Relaxed point defects in TcSi (P213)

Each is one defect in a periodic cell, named by the atoms that it adds and removes. Nearby atoms may have rearranged, and its site needn't be the most stable one. Unless it was free, the lattice is the bulk crystal's, which may come from another functional.

One Tc vacancy (Si32Tc31), relaxed in r2SCAN:
63
Lattice="9.489 0 0 0 9.489 0 0 0 9.489" pbc="T T T"
Si 2.834 4.315 0.459
Si 7.586 4.299 0.454
Tc 5.291 5.293 0.539
Si 2.696 9.133 0.516
Si 7.587 9.087 0.478
Tc 5.294 0.554 0.558
Tc 0.558 5.294 0.554
Si 1.788 1.788 1.788
Tc 4.16 2.906 1.837
Tc 4.169 7.692 1.807
Tc 8.925 7.681 1.832
Si 6.696 1.931 1.886
Tc 8.979 2.922 1.855
Si 1.886 6.696 1.931
Si 6.648 6.672 1.919
Si 9.133 0.516 2.696
Si 4.315 0.459 2.834
Si 4.301 5.207 2.808
Si 9.038 5.2 2.81
Tc 1.837 4.16 2.906
Tc 6.552 4.195 2.912
Tc 6.583 8.945 2.917
Tc 1.855 8.979 2.922
Tc 2.906 1.837 4.16
Tc 7.692 1.807 4.169
Tc 2.912 6.552 4.195
Tc 7.667 6.576 4.202
Si 0.459 2.834 4.315
Si 5.207 2.808 4.301
Si 0.454 7.586 4.299
Si 5.185 7.572 4.282
Si 2.808 4.301 5.207
Si 7.572 4.282 5.185
Si 2.81 9.038 5.2
Si 7.581 9.046 5.201
Tc 5.293 0.539 5.291
Tc 0.554 0.558 5.294
Tc 0.539 5.291 5.293
Tc 5.299 5.299 5.299
Si 6.672 1.919 6.648
Tc 4.195 2.912 6.552
Tc 8.945 2.917 6.583
Tc 4.202 7.667 6.576
Tc 8.953 7.68 6.593
Si 1.931 1.886 6.696
Si 1.919 6.648 6.672
Si 6.669 6.669 6.669
Si 4.299 0.454 7.586
Si 9.087 0.478 7.587
Si 4.282 5.185 7.572
Si 9.046 5.201 7.581
Tc 1.807 4.169 7.692
Tc 6.576 4.202 7.667
Tc 1.832 8.925 7.681
Tc 6.593 8.953 7.68
Tc 7.681 1.832 8.925
Tc 2.917 6.583 8.945
Tc 2.922 1.855 8.979
Si 5.2 2.81 9.038
Tc 7.68 6.593 8.953
Si 5.201 7.581 9.046
Si 0.516 2.696 9.133
Si 0.478 7.587 9.087

One Si vacancy (Si31Tc32), relaxed in r2SCAN:
63
Lattice="9.489 0 0 0 9.489 0 0 0 9.489" pbc="T T T"
Si 7.601 9.033 0.435
Tc 0.502 0.502 0.502
Si 2.811 4.261 0.463
Si 7.56 4.287 0.461
Tc 5.276 5.281 0.525
Si 2.796 9.13 0.533
Tc 5.307 0.575 0.556
Tc 0.556 5.307 0.575
Tc 8.936 2.939 1.836
Tc 4.203 7.675 1.815
Si 6.676 1.929 1.934
Tc 4.136 2.897 1.896
Si 1.934 6.676 1.929
Si 6.658 6.655 1.908
Tc 8.941 7.658 1.853
Si 4.261 0.463 2.811
Si 9.13 0.533 2.796
Si 4.323 5.225 2.806
Tc 1.896 4.136 2.897
Tc 6.541 4.191 2.913
Si 9.052 5.182 2.855
Tc 1.836 8.936 2.939
Tc 6.576 8.941 2.907
Tc 2.897 1.896 4.136
Tc 7.675 1.815 4.203
Tc 2.913 6.541 4.191
Tc 7.661 6.574 4.195
Si 0.463 2.811 4.261
Si 5.225 2.806 4.323
Si 0.461 7.56 4.287
Si 5.186 7.571 4.278
Si 2.806 4.323 5.225
Si 7.571 4.278 5.186
Si 7.57 9.046 5.188
Si 2.855 9.052 5.182
Tc 5.281 0.525 5.276
Tc 0.575 0.556 5.307
Tc 0.525 5.276 5.281
Tc 5.305 5.305 5.305
Tc 4.191 2.913 6.541
Tc 8.941 2.907 6.576
Tc 4.195 7.661 6.574
Tc 8.947 7.67 6.556
Si 1.929 1.934 6.676
Si 6.655 1.908 6.658
Si 1.908 6.658 6.655
Si 6.675 6.675 6.675
Si 9.033 0.435 7.601
Si 4.287 0.461 7.56
Si 4.278 5.186 7.571
Si 9.046 5.188 7.57
Tc 1.815 4.203 7.675
Tc 6.574 4.195 7.661
Tc 1.853 8.941 7.658
Tc 6.556 8.947 7.67
Tc 2.939 1.836 8.936
Tc 7.658 1.853 8.941
Tc 2.907 6.576 8.941
Tc 7.67 6.556 8.947
Si 0.435 7.601 9.033
Si 5.188 7.57 9.046
Si 0.533 2.796 9.13
Si 5.182 2.855 9.052
